Relaxed surfaces of Sr6YScB6O18 (R-3)

Miller indices refer to the conventional cell with roughly a = 12.3 Å, c = 9.2 Å. A slab's termination, or an adsorbate's site, needn't be the most stable one. Unless it was free, the lattice is the bulk crystal's, which may come from another functional.

A (3-2-12) slab (24 B, 72 O, 4 Sc, 24 Sr and 4 Y atoms), relaxed in r2SCAN with the first 54 atoms held:
128
Lattice="9.3913 0 0 -3.2955 14.0999 0 0 0 27.5423" pbc="T T F"
O 3.274 4.743 11.624
Sr 4.839 2.533 11.67
O 5.618 5.178 11.753
B 6.365 10.937 11.754
O 1.138 14.093 11.836
O 2.208 11.055 11.884
O 6.134 12.269 11.915
Sr 3.753 13.245 12.063
B 4.356 5.37 12.225
Sr 1.768 7.007 12.209
Sr 1.527 0.184 12.301
B 8.331 1.82 12.285
Sc 1.648 3.595 12.255
Y 0 10.645 12.255
Sr 5.638 8.045 12.447
O 3.257 9.021 12.595
O -2.208 10.235 12.626
O -1.138 7.197 12.675
O 7.069 2.012 12.757
Sr 7.848 4.657 12.84
B 3.026 10.353 12.756
O 0.021 2.447 12.886
B 0.995 13.457 13.03
O 4.103 6.228 13.285
O -0.111 12.665 13.299
O 2.759 2.346 13.507
O 1.05 4.909 13.764
O 3.645 11.058 13.778
O 1.936 13.621 14.035
O 4.807 3.303 14.244
O 0.593 9.74 14.257
B 3.701 2.511 14.512
Sr 6.239 11.311 14.702
O 4.675 13.52 14.656
B 1.669 5.615 14.786
O -2.373 13.956 14.785
O 6.904 5.733 14.917
O 1.439 6.947 14.947
O 5.834 8.771 14.868
Sr -0.942 7.922 15.095
Sr 6.464 1.684 15.241
B 9.051 0.048 15.257
Y 4.696 5.323 15.287
Sr 2.927 8.961 15.334
B 0.34 10.597 15.317
Sc 3.048 12.373 15.287
Sr 0.942 2.723 15.479
O 7.953 3.698 15.628
O 3.557 1.874 15.707
O 2.488 4.913 15.658
B 7.722 5.03 15.789
O -0.922 10.789 15.789
O 1.421 11.225 15.919
Sr -0.144 13.434 15.872
O 6.752 2.932 8.052
O 5.238 10.403 8.245
O 8.039 0.207 8.351
O 4.021 5.989 8.379
O -1.221 9.708 8.537
O 1.239 2.251 8.643
B 5.725 2.345 8.698
O -0.202 5.331 8.8
Sr 0.279 7.784 8.824
O 0.978 10.574 8.898
B 3.575 14.021 8.959
O 5.829 0.924 9.065
Y 8.524 2.196 9.093
Sr 2.513 4.356 9.116
O 4.698 3.023 9.249
B 3.784 7.069 9.166
Sc 6.286 9.175 9.182
B -0.35 10.542 9.197
Sr 6.154 12.439 9.198
Sr 6.221 5.329 9.275
O 1.921 0.157 9.65
O 2.523 7.466 9.58
O 3.338 12.851 9.611
Sr 0.822 13.134 9.565
B 1.825 1.512 9.659
O 4.881 7.772 9.655
Sr 3.241 10.059 9.675
B -0.301 4.811 10.044
O -0.833 11.392 10.21
O 8.036 3.977 10.413
O 7.533 7.526 10.391
O 2.211 2.238 10.791
O 5.645 10.217 10.839
O 0.691 4.983 10.993
O 8.559 1.045 11.15
O 0.118 8.595 11.214
B -0.995 7.772 11.44
B 5.691 8.196 16.102
O 4.578 7.373 16.328
O 8.823 0.823 16.392
O 4.004 10.984 16.55
O -0.949 5.75 16.703
O 2.484 13.73 16.751
O 6.051 11.991 17.129
O 6.554 8.442 17.151
O 5.528 4.576 17.332
B 4.997 11.157 17.498
B 6.166 0.356 17.884
O 6.07 1.711 17.893
O 1.358 3.116 17.931
Sr 1.455 5.909 17.868
O -0.186 8.195 17.888
Sr 3.874 2.834 17.977
O 2.173 8.502 17.962
Sr 7.933 3.529 18.344
B 5.046 5.426 18.345
Sr -1.525 10.638 18.267
O -0.003 12.944 18.293
Sc 7.8 6.793 18.36
B 0.912 8.898 18.376
Sr 2.183 11.611 18.426
Y 5.563 13.772 18.449
O 2.162 0.943 18.477
B 1.121 1.946 18.583
O 3.717 5.393 18.644
Sr 4.416 8.184 18.718
O 4.898 10.636 18.742
B -1.029 13.623 18.845
O 3.456 13.716 18.899
O 5.916 6.26 19.006
O -0.048 1.661 19.191
O 0.674 9.978 19.163
O -0.542 5.565 19.297
O -2.056 13.036 19.49

A (3-2-12) slab (24 B, 72 O, 4 Sc, 24 Sr and 4 Y atoms), relaxed in r2SCAN with the first 56 atoms held:
128
Lattice="9.3913 0 0 -3.2955 14.0999 0 0 0 28.0572" pbc="T T F"
B 3.701 2.511 11.737
Sr 6.239 11.311 11.928
O 4.675 13.52 11.881
B 1.669 5.615 12.011
O -2.373 13.956 12.01
O 6.904 5.733 12.142
O 5.834 8.771 12.093
O 1.439 6.947 12.172
Sr -0.942 7.922 12.32
B 9.051 0.048 12.482
Sr 6.464 1.684 12.466
Y 4.696 5.323 12.512
B 0.34 10.597 12.543
Sc 3.048 12.373 12.512
Sr 2.927 8.961 12.559
Sr 0.942 2.723 12.705
O 3.557 1.874 12.932
O 7.953 3.698 12.853
O 2.488 4.913 12.883
B 7.722 5.03 13.014
O -0.922 10.789 13.015
O 1.421 11.225 13.144
Sr -0.144 13.434 13.097
B 5.691 8.134 13.288
O 8.799 0.905 13.542
O 4.584 7.342 13.556
O 4.159 11.124 13.764
O -1.05 5.736 14.035
O 2.451 13.687 14.022
O 6.632 8.299 14.293
O 5.288 4.417 14.515
O 6.207 12.08 14.501
B 5.101 11.288 14.769
O -0.021 8.198 14.913
B 6.365 0.292 15.043
Sr 1.544 5.988 14.96
O 2.323 8.633 15.043
O 1.138 3.448 15.125
O 2.208 0.41 15.174
O 6.134 1.624 15.204
Sr 3.753 2.6 15.353
Y 0 0 15.545
Sc -1.648 7.05 15.545
B 1.06 8.825 15.515
Sr -1.527 10.461 15.498
Sr 7.623 3.638 15.591
B 5.036 5.275 15.575
Sr 2.343 11.5 15.737
O -0.038 12.476 15.885
O 3.888 13.69 15.915
O 3.773 5.467 16.047
O 4.958 10.652 15.964
B -0.269 13.808 16.046
Sr 4.552 8.112 16.129
O 6.117 5.902 16.176
B 0.995 2.812 16.32
O 7.191 7.311 8.306
O -0.094 8.622 8.448
O 7.725 0.998 8.513
O 5.153 10.615 8.454
O 5.126 4.405 8.611
O 2.816 5.005 8.751
B -1.047 7.697 8.882
Sr 5.469 2.089 8.976
Sr 3.93 12.781 9.041
O 4.156 0.071 9.08
O 0.298 2.331 9.084
O 2.125 11 9.134
B 6.233 11.126 9.07
B 8.306 2.003 9.213
B 4.16 5.129 9.196
O 6.338 12.473 9.313
Sr 1.66 7.153 9.532
Sr 5.442 8.441 9.493
Y 0.004 10.518 9.523
Sr 1.619 0.17 9.611
Sc 1.678 3.66 9.61
O -2.217 10.306 9.737
Sr 7.162 5.187 9.77
O 3.075 8.956 10.022
B 2.935 10.316 10
O 7.552 2.751 10.084
O -0.689 7.059 10.083
B 0.977 13.46 10.239
O 4.405 6.001 10.269
O -0.048 12.588 10.596
O 2.691 2.387 10.752
O 1.036 4.857 11.017
O 3.601 11.044 11.006
O 2.005 13.701 11.15
O 4.813 3.249 11.442
O 0.577 9.721 11.492
O -0.118 2.074 16.615
O 0.823 9.702 16.565
O -0.604 5.721 16.907
O 3.66 0.466 17.04
O 7.191 8.378 17.052
O 2.005 2.936 17.305
O 1.448 6.834 17.462
B 0.423 5.963 17.819
O -3.005 13.421 17.788
O 6.535 2.572 17.973
O -1.674 10.467 18.035
O 2.089 12.364 17.974
B -1.535 9.107 18.057
Sr 6.925 0.136 18.287
O 3.617 9.117 18.32
Sc 3.017 1.663 18.447
Sr 3.077 5.153 18.446
Y 1.396 8.905 18.534
Sr -0.259 12.27 18.525
Sr 5.349 10.981 18.564
O 4.454 6.949 18.744
B 5.781 3.32 18.844
B 0.535 0.194 18.862
O -0.725 8.422 18.923
O 4.397 2.992 18.973
O 0.539 5.252 18.977
Sr 6.862 6.641 19.016
B 4.559 8.296 18.987
Sr 8.618 3.233 19.081
B 2.447 11.725 19.176
O 1.88 0.317 19.307
O 8.961 0.917 19.446
O 6.362 4.324 19.545
O 5.638 8.807 19.603
O 1.494 10.8 19.609
O 3.601 12.112 19.752

A (11-20) slab (12 B, 36 O, 2 Sc, 12 Sr and 2 Y atoms), relaxed in r2SCAN with the first 22 atoms held:
64
Lattice="7.7184 0 0 3.7085 8.4922 0 0 0 27.9334" pbc="T T F"
O 1.772 0.713 12.142
O 8.896 5.725 12.214
O 5.559 5.764 12.484
B 9.187 7.059 12.461
O 8.192 7.985 12.528
O 1.904 3.04 12.609
O 10.512 7.405 12.682
B 1.443 1.781 12.963
Sr 7.128 3.872 13.258
O 4.986 2.644 13.826
Sr 3.293 5.059 13.891
Sr 6.129 7.679 14.042
O 0.728 1.602 14.108
Sr 6.303 0.374 14.676
B 4.271 2.465 14.97
O 3.809 1.206 15.325
O 6.628 5.334 15.252
O 8.949 4.754 15.405
O 3.863 6.974 15.45
B 7.953 5.68 15.472
O 8.244 7.013 15.72
O 3.942 3.533 15.791
O 10.492 6.981 7.743
Sr 5.861 0.918 8.253
Sr 4.026 4.721 8.632
O 5.934 3.261 8.934
B 9.877 6.71 8.897
O 1.075 0.888 9.124
O 3.494 0.601 9.212
B 2.345 1.381 9.249
O 9.454 5.444 9.257
O 2.555 2.738 9.588
O 9.64 7.702 9.852
B 6.636 3.063 10.095
O 4.843 6.436 10.298
Sr 7.315 6.75 10.4
O 7.403 4.043 10.685
O 6.504 1.845 10.772
Sc 9.455 4.171 10.831
Y 3.812 8.432 10.838
O 3.865 4.52 11.292
B 4.762 5.568 11.391
Sr 4.102 1.826 11.535
Sr 1.612 2.421 16.398
B 4.66 7.171 16.543
O 5.557 8.219 16.642
Sc 3.977 0.075 17.102
Y 5.61 4.307 17.095
O 6.028 0.203 17.249
O 6.928 2.401 17.161
Sr 9.825 5.989 17.533
O 4.579 6.302 17.636
B 6.795 1.183 17.838
O 7.5 5.036 18.081
O 3.158 1.508 18.345
B 3.368 2.865 18.684
O 2.22 3.645 18.721
O 7.686 7.295 18.676
O 4.639 3.358 18.809
O 7.498 0.985 18.999
B 7.263 6.029 19.036
Sr 5.396 8.017 19.302
Sr 7.571 3.328 19.68
O 6.648 5.757 20.19

A (02-21) slab (18 B, 54 O, 3 Sc, 18 Sr and 3 Y atoms), relaxed in r2SCAN with the first 40 atoms held:
96
Lattice="9.3913 0 0 -1.4002 9.2864 0 0 0 29.4238" pbc="T T F"
B 4.29 5.052 12.133
O 1.857 8.626 12.304
O 7.97 3.472 12.522
O 5.232 4.1 12.496
O 4.434 6.35 12.516
Sr 3.152 2.264 12.682
Sr 1.527 5.932 12.796
O 0.922 3.433 12.974
O 5.746 1.409 13.116
B -0.34 3.009 13.257
O -0.807 7.143 13.342
O 5.783 8.841 13.499
B 1.626 8.737 13.641
Y 0 0 13.826
B 6.365 0.55 14.012
O 2.208 0.445 14.154
O 8.799 2.144 14.311
B 8.331 6.277 14.396
O 2.245 7.878 14.537
O 7.069 5.853 14.678
Sr 6.464 3.354 14.857
Sr 4.839 7.023 14.971
O 3.557 2.936 15.137
O 0.021 5.814 15.131
O 2.759 5.186 15.157
O 6.134 0.66 15.349
B 3.701 4.235 15.52
Sr 0.942 3.33 15.922
O 7.88 8.67 16.015
Sc 1.648 6.664 16.128
O 4.807 4.657 16.242
Sr 3.753 0.711 16.334
B -0.405 9.092 16.737
O 7.953 3.381 16.908
O 1.138 1.105 17.12
O 3.274 7.513 17.126
O 0.536 8.141 17.1
Sr 7.848 6.304 17.286
Sr 7.623 0.686 17.4
O 5.618 7.474 17.578
O 6.204 4.541 7.703
Sr 5.682 1.906 8.091
O 4.669 8.68 8.111
Sr 6.604 7.2 8.208
O 3.828 0.202 8.29
B 3.352 8.527 8.504
O 3.723 3.142 8.791
O -0.435 6.888 8.754
O 1.085 4.967 8.888
B 6.195 4.597 9.037
Y 3.223 5.22 9.267
B 0.21 5.904 9.434
O 3.014 7.441 9.369
O 5.487 5.614 9.699
B 3.501 2.274 9.827
O 6.923 3.718 9.847
Sr 0.728 8.733 10.018
O 2.275 1.933 10.302
Sr 0.151 3.172 10.418
O 4.649 1.818 10.534
O 7.514 1.158 10.615
O 6.747 8.159 10.556
O 0.049 5.79 10.825
B 8.419 0.152 10.941
Sr 4.299 8.551 11.269
O 3.163 4.659 11.42
Sc 6.328 2.598 11.457
O 0.157 0.498 11.656
Sr 7.09 5.954 11.679
O 1.039 5.515 17.817
B 4.341 7.066 17.866
O 5.405 1.907 18.039
B 7.761 3.497 18.237
O 2.554 3.703 18.226
Y 4.764 4.056 18.494
B 1.646 4.641 18.714
O 7.056 4.554 18.784
O 3.646 0.633 18.979
B 4.949 0.97 18.964
O 4.079 6.23 18.953
O 8.286 2.539 19.14
Sr 1.615 7.593 19.318
Sr 1.569 1.843 19.528
O 5.912 0.297 19.729
O 1.274 4.637 20.022
O 8.03 7.282 19.957
Sr 5.633 7.336 20.419
O 5.313 3.051 20.545
B -1.141 8.568 20.471
Sc 7.155 1.681 20.588
O 8.528 0.121 20.687
O 0.113 9.001 20.677
Sr 8.464 5.042 20.871
B 6.061 3.866 21.378
O 5.976 5.207 21.484
O 7.206 3.19 21.901

A (14-50) slab (30 B, 90 O, 5 Sc, 30 Sr and 5 Y atoms), relaxed in r2SCAN with the first 66 atoms held:
160
Lattice="9.2667 0 0 -3.0889 18.7142 0 0 0 28.154" pbc="T T F"
Sc 1.544 6.684 11.762
Y 6.178 6.684 11.762
O 7.507 2.078 11.885
Sr 2.865 16.798 11.944
O 0.46 8.458 11.958
B -0.879 8.821 11.971
B 5.299 12.48 12.121
Sr 2.865 9.805 12.173
O 4.418 3.533 12.342
O 4.452 13.568 12.265
B 0.879 14.617 12.331
Sr 3.312 1.205 12.355
O 6.637 12.651 12.442
O 7.541 5.014 12.494
O -1.329 17.641 12.465
O -0.46 14.424 12.639
O 7.541 8.152 12.842
O 1.726 11.899 12.997
O 0.46 5.626 13.2
O 1.726 15.037 13.345
O 1.329 2.41 13.373
O 2.629 7.4 13.396
Sr 9.043 0.132 13.484
B -0.879 5.434 13.508
O 4.849 16.518 13.497
O 4.815 6.483 13.574
B 3.968 7.571 13.717
Sr 6.401 10.246 13.666
Sr 6.401 3.253 13.895
B 0.879 11.23 13.868
O -0.46 11.593 13.88
O 1.76 17.973 13.954
Sc -1.544 13.367 14.077
Y 3.089 13.367 14.077
O 4.418 8.762 14.2
Sr 2.865 4.767 14.259
O 6.637 15.141 14.274
B 5.299 15.505 14.286
B 5.299 0.449 14.437
Sr -0.224 16.488 14.488
O 4.452 1.538 14.58
B 0.879 2.587 14.646
Sr 0.224 7.888 14.67
O 1.329 10.216 14.657
O 6.637 0.62 14.758
O 7.938 5.611 14.781
O 4.452 11.698 14.809
O 8.807 2.394 14.954
O 4.452 14.836 15.157
O -1.363 18.582 15.312
O 6.637 12.31 15.515
O 1.726 3.006 15.66
O 7.507 9.093 15.689
O -0.46 14.084 15.712
O 4.849 4.488 15.812
Sr 5.954 6.816 15.799
B 5.299 12.117 15.823
O 1.726 13.166 15.889
B 0.879 14.255 16.033
Sr 3.312 16.93 15.981
Sr 3.312 9.937 16.21
B -2.21 17.914 16.183
O 5.718 18.277 16.196
O 1.76 5.942 16.269
Y 3.089 1.337 16.392
Sc 7.722 1.337 16.392
O 5.803 0.916 8.076
B 7.087 0.561 8.253
O 4.408 17.876 8.282
O 8.057 1.397 8.67
O 4.353 8.096 8.755
Sr 2.802 5.617 9.034
O -1.527 11.571 8.979
B 3.717 16.843 9.033
O 2.339 16.866 9.015
O 1.933 3.407 9.214
B 7.013 12.715 9.234
Sr 0.166 15.464 9.306
O 5.635 12.688 9.354
Sc 4.651 0.078 9.482
Sr 0.532 9.132 9.54
O 3.53 1.67 9.606
B 2.243 2.188 9.645
O 7.852 4.78 9.638
O -1.53 13.87 9.603
Sr 5.975 10.071 9.698
Y 6.129 18.524 9.72
Sr 6.195 3.159 9.794
O 4.466 16.089 9.844
B -0.893 6.014 9.862
O 0.519 6.113 10.034
B 3.959 8.065 10.022
O 7.639 7.16 10.058
O 1.805 10.97 10.182
Sr 3.314 12.809 10.151
O -1.646 16.926 10.18
O 1.321 1.376 10.345
O 2.62 7.77 10.355
O 4.793 5.102 10.552
O 0.484 17.614 10.881
O 5.725 0.705 11.055
O 4.792 8.347 11.114
Sr -0.219 12.126 11.135
O 1.373 14.419 11.055
Sr 0.254 3.643 11.207
O -1.304 9.878 11.237
B -0.844 17.414 11.227
Sr 6.309 15.039 11.326
B 7.043 0.901 11.448
O 4.777 18.505 11.368
B 3.976 4.512 11.509
O 2.666 4.965 11.588
O 4.816 11.268 11.72
O 1.362 15.466 16.434
O 6.601 3.055 16.566
B 5.291 3.509 16.645
B 2.224 7.119 16.706
O 1.401 8.23 16.786
Sr -0.132 11.695 16.828
Sr -0.254 4.377 16.947
B 7.022 9.321 16.927
O -1.785 16.856 16.917
Sr 6.396 14.608 17.019
O 1.386 18.388 17.04
O 3.542 7.316 17.099
O 4.805 12.316 17.099
O 5.694 9.121 17.273
O 4.474 2.919 17.602
O 6.647 0.251 17.799
O 7.945 6.645 17.808
O -1.443 9.809 17.974
Sr 2.864 13.926 18.003
O 4.373 15.765 17.972
O 1.628 0.86 18.096
O 8.747 1.907 18.12
B 2.219 18.669 18.132
B 0.893 2.007 18.292
O 1.711 10.646 18.31
Sr 3.072 4.862 18.36
Y 0.049 8.21 18.434
O 1.415 3.24 18.516
B 7.024 5.832 18.509
O 5.737 6.35 18.548
Sr 0.202 16.664 18.456
O -1.559 12.864 18.551
Sr 5.645 17.602 18.614
Sc 4.615 7.942 18.672
Sr 6.012 11.27 18.848
O 0.543 14.047 18.8
O 7.334 4.614 18.94
B -0.835 14.02 18.92
Sr 6.465 2.404 19.12
B 2.461 9.892 19.121
O 3.839 9.869 19.139
O -1.562 15.164 19.175
O 1.825 18.638 19.399
O 1.21 6.624 19.484
B 2.179 7.46 19.901
O 1.77 8.858 19.872
O 3.464 7.105 20.077
